Relaxed structures: P63mc CdSe(10-10) on I41/amd GdVO4(100)

3 cells of CdSe(10-10) on 2 of GdVO4(100), with [0001] along [010]; the film is strained by +1.6% and −2.7% in the plane and +0.8% along its normal. The learned potential PET-MAD placed the film on the substrate, for up to three pairs of terminations. DFT then relaxed up to 6 Å on each side of the interface, with the rest of the substrate held and the rest of the film rigid, and the same atoms of each slab alone.

The interface (36 Cd, 24 Gd, 96 O, 36 Se and 24 V atoms), relaxed in r2SCAN+rVV10:
216
Lattice="0 7.1589 0 -12.6334 0 0 0 0 56" pbc="T T F"
O -6.734 0 6.701
O -0.417 0 6.701
O -7.475 3.576 6.7
O -1.158 3.576 6.7
O -9.034 1.302 7.832
O -2.718 1.302 7.832
O -11.49 2.271 7.831
O -5.173 2.271 7.831
O -11.491 4.884 7.827
O -5.174 4.884 7.827
O -9.031 5.85 7.83
O -2.715 5.85 7.83
V -12.632 3.577 7.885
V -6.315 3.577 7.885
V -7.893 7.156 7.887
V -1.576 7.156 7.887
Gd -9.424 3.575 8.017
Gd -3.107 3.575 8.017
Gd -11.102 7.156 8.016
Gd -4.786 7.156 8.016
O -7.388 3.579 9.258
O -1.071 3.579 9.258
O -6.82 7.153 9.26
O -0.503 7.153 9.26
O -9.945 3.58 10.183
O -3.628 3.58 10.183
O -10.581 7.155 10.184
O -4.264 7.155 10.184
V -9.466 0 11.489
V -3.15 0 11.489
O -8.38 1.313 11.498
O -2.063 1.313 11.498
O -12.145 2.265 11.498
O -5.828 2.265 11.498
V -11.06 3.579 11.488
Gd -7.889 3.579 11.475
V -4.744 3.579 11.488
Gd -1.572 3.579 11.475
O -12.149 4.891 11.499
O -5.832 4.891 11.499
O -8.38 5.845 11.502
O -2.064 5.845 11.502
Gd -6.32 7.158 11.477
Gd -0.004 7.158 11.477
O -10.567 0 12.787
O -4.25 0 12.787
O -9.962 3.579 12.787
O -3.646 3.579 12.787
O -6.804 0 13.735
O -0.487 0 13.735
O -7.409 3.579 13.735
O -1.092 3.579 13.735
Gd -11.054 0 15.051
V -7.896 0 15.051
Gd -4.737 0 15.051
V -1.579 0 15.051
O -8.988 1.316 15.051
O -2.671 1.316 15.051
O -11.541 2.263 15.051
O -5.225 2.263 15.051
Gd -9.475 3.579 15.051
V -6.317 3.579 15.051
Gd -3.158 3.579 15.051
V 0 3.579 15.051
O -11.541 4.895 15.051
O -5.225 4.895 15.051
O -8.988 5.843 15.051
O -2.671 5.843 15.051
O -6.804 0 16.367
O -0.487 0 16.367
O -7.409 3.579 16.367
O -1.092 3.579 16.367
O -10.567 0 17.314
O -4.25 0 17.314
O -9.962 3.579 17.314
O -3.646 3.579 17.314
V -9.475 0 18.63
Gd -6.317 0 18.63
V -3.158 0 18.63
Gd 0 0 18.63
O -8.383 1.316 18.63
O -2.066 1.316 18.63
O -12.146 2.263 18.63
O -5.83 2.263 18.63
V -11.054 3.579 18.63
Gd -7.896 3.579 18.63
V -4.737 3.579 18.63
Gd -1.579 3.579 18.63
O -12.146 4.895 18.63
O -5.83 4.895 18.63
O -8.383 5.843 18.63
O -2.066 5.843 18.63
O -10.567 0 19.946
O -4.25 0 19.946
O -9.962 3.579 19.946
O -3.646 3.579 19.946
O -6.804 0 20.894
O -0.487 0 20.894
O -7.409 3.579 20.894
O -1.092 3.579 20.894
Gd -11.047 0.006 22.203
V -1.574 0.008 22.206
O -8.981 1.302 22.212
O -2.659 1.317 22.179
O -11.55 2.276 22.209
O -5.237 2.262 22.182
Gd -9.485 3.573 22.211
V -6.322 3.571 22.206
Gd -3.167 3.58 22.226
V -0.008 3.587 22.21
O -11.559 4.899 22.193
O -5.226 4.881 22.23
O -8.978 5.838 22.187
O -2.667 5.855 22.229
V -7.891 7.148 22.208
Gd -4.734 7.156 22.217
O -0.466 0.048 23.514
O -7.424 3.538 23.516
O -1.107 3.604 23.528
O -6.798 7.122 23.526
O -9.967 3.638 24.449
O -10.551 7.103 24.447
O -4.267 0.192 24.465
O -3.641 3.399 24.493
O -5.826 4.86 25.603
O -2.074 5.884 25.559
O -8.299 1.304 25.711
Gd -7.929 3.599 25.731
Gd -12.616 7.151 25.732
V -9.467 0.053 25.776
V -3.151 0.051 25.776
O -12.215 2.287 25.753
V -11.041 3.549 25.802
V -4.736 3.549 25.814
Gd -1.59 3.631 25.765
Gd -6.273 7.124 25.766
O -12.13 4.898 25.947
O -8.396 5.866 25.942
O -1.998 1.325 26.032
O -5.881 2.272 26.061
O -10.6 0.301 26.999
O -9.902 3.351 26.995
O -4.232 7.086 27.034
O -3.633 3.712 27.071
Se -6.255 5.548 28.75
Se -1.503 5.547 28.714
Se -10.178 5.399 29.149
Cd -10.227 0.776 29.31
Cd -3.878 4.699 29.398
Cd -1.902 0.765 29.525
Cd -5.855 0.747 29.61
Se -8.067 2.043 30.142
Se -12.353 2.062 30.157
Se -3.87 2.161 30.376
Cd -12.291 4.735 30.407
Cd -8.1 4.705 30.438
Se -3.878 5.591 32.469
Cd -12.303 1.267 32.697
Cd -8.091 1.274 32.69
Se -12.313 5.775 32.792
Se -8.076 5.781 32.803
Cd -3.876 1.013 32.89
Se -10.195 2.155 34.003
Se -5.984 2.155 34.003
Se -1.773 2.155 34.003
Cd -10.195 4.814 33.979
Cd -5.984 4.814 33.979
Cd -1.772 4.814 33.979
Cd -10.195 1.234 36.486
Cd -5.984 1.234 36.486
Cd -1.773 1.234 36.486
Se -10.195 5.735 36.462
Se -5.984 5.735 36.462
Se -1.773 5.735 36.462
Se -12.301 2.155 37.782
Se -8.09 2.155 37.782
Se -3.879 2.155 37.782
Cd -12.3 4.814 37.758
Cd -8.089 4.814 37.758
Cd -3.878 4.814 37.758
Se -12.3 5.735 40.241
Se -8.089 5.735 40.241
Se -3.878 5.735 40.241
Cd -12.301 1.234 40.265
Cd -8.09 1.234 40.265
Cd -3.878 1.234 40.265
Cd -10.195 4.814 41.537
Cd -5.984 4.814 41.537
Cd -1.772 4.814 41.537
Se -10.195 2.155 41.56
Se -5.984 2.155 41.56
Se -1.773 2.155 41.56
Cd -10.195 1.234 44.044
Cd -5.984 1.234 44.044
Cd -1.773 1.234 44.044
Se -10.195 5.735 44.02
Se -5.984 5.735 44.02
Se -1.773 5.735 44.02
Cd -12.299 4.766 45.26
Cd -8.088 4.766 45.26
Cd -3.877 4.766 45.26
Se -12.302 2.115 45.372
Se -8.09 2.115 45.372
Se -3.879 2.115 45.372
Se -12.301 5.663 47.764
Se -8.09 5.663 47.764
Se -3.878 5.663 47.764
Cd -12.301 1.228 47.907
Cd -8.09 1.228 47.907
Cd -3.879 1.228 47.907
Cd -10.193 4.279 48.433
Cd -5.982 4.279 48.433
Cd -1.771 4.279 48.433
Se -10.197 1.911 49.302
Se -5.985 1.911 49.302
Se -1.774 1.911 49.302

The strained slab of P63mc CdSe(10-10) alone (36 Cd and 36 Se atoms), relaxed in r2SCAN+rVV10:
72
Lattice="0 7.1589 0 -12.6334 0 0 0 0 33.6" pbc="T T F"
Se -10.19 5.494 6.511
Se -5.98 5.494 6.511
Se -1.768 5.494 6.51
Cd -10.187 0.7 7.381
Cd -5.977 0.7 7.381
Cd -1.764 0.7 7.38
Cd -12.295 4.803 7.901
Cd -8.084 4.804 7.902
Cd -3.873 4.805 7.901
Se -12.295 2.078 8.05
Se -8.084 2.079 8.05
Se -3.872 2.08 8.048
Se -12.295 5.689 10.44
Se -8.084 5.69 10.441
Se -3.873 5.689 10.44
Cd -12.294 1.18 10.552
Cd -8.082 1.181 10.552
Cd -3.872 1.181 10.552
Se -10.19 2.151 11.79
Se -5.978 2.151 11.79
Se -1.767 2.151 11.79
Cd -10.189 4.809 11.767
Cd -5.978 4.809 11.767
Cd -1.767 4.809 11.767
Se -10.189 5.731 14.25
Se -5.978 5.731 14.25
Se -1.767 5.731 14.25
Cd -10.189 1.23 14.273
Cd -5.978 1.23 14.273
Cd -1.767 1.23 14.273
Cd -12.294 4.809 15.545
Cd -8.083 4.809 15.545
Cd -3.872 4.809 15.545
Se -12.295 2.151 15.569
Se -8.084 2.151 15.569
Se -3.873 2.151 15.569
Se -12.295 5.731 18.028
Se -8.083 5.731 18.028
Se -3.872 5.731 18.028
Cd -12.295 1.23 18.052
Cd -8.084 1.23 18.052
Cd -3.873 1.23 18.052
Se -10.19 2.151 19.348
Se -5.978 2.151 19.348
Se -1.767 2.151 19.348
Cd -10.189 4.809 19.324
Cd -5.978 4.809 19.324
Cd -1.767 4.809 19.324
Cd -10.189 1.23 21.831
Cd -5.978 1.23 21.831
Cd -1.767 1.23 21.831
Se -10.189 5.731 21.807
Se -5.978 5.731 21.807
Se -1.767 5.731 21.807
Cd -12.294 4.762 23.048
Cd -8.082 4.762 23.048
Cd -3.871 4.762 23.048
Se -12.296 2.111 23.159
Se -8.085 2.111 23.159
Se -3.873 2.111 23.159
Se -12.295 5.659 25.551
Se -8.084 5.659 25.551
Se -3.873 5.659 25.551
Cd -12.295 1.224 25.694
Cd -8.084 1.224 25.694
Cd -3.873 1.224 25.694
Cd -10.187 4.275 26.221
Cd -5.976 4.275 26.221
Cd -1.765 4.275 26.221
Se -10.191 1.907 27.09
Se -5.98 1.907 27.09
Se -1.768 1.907 27.09
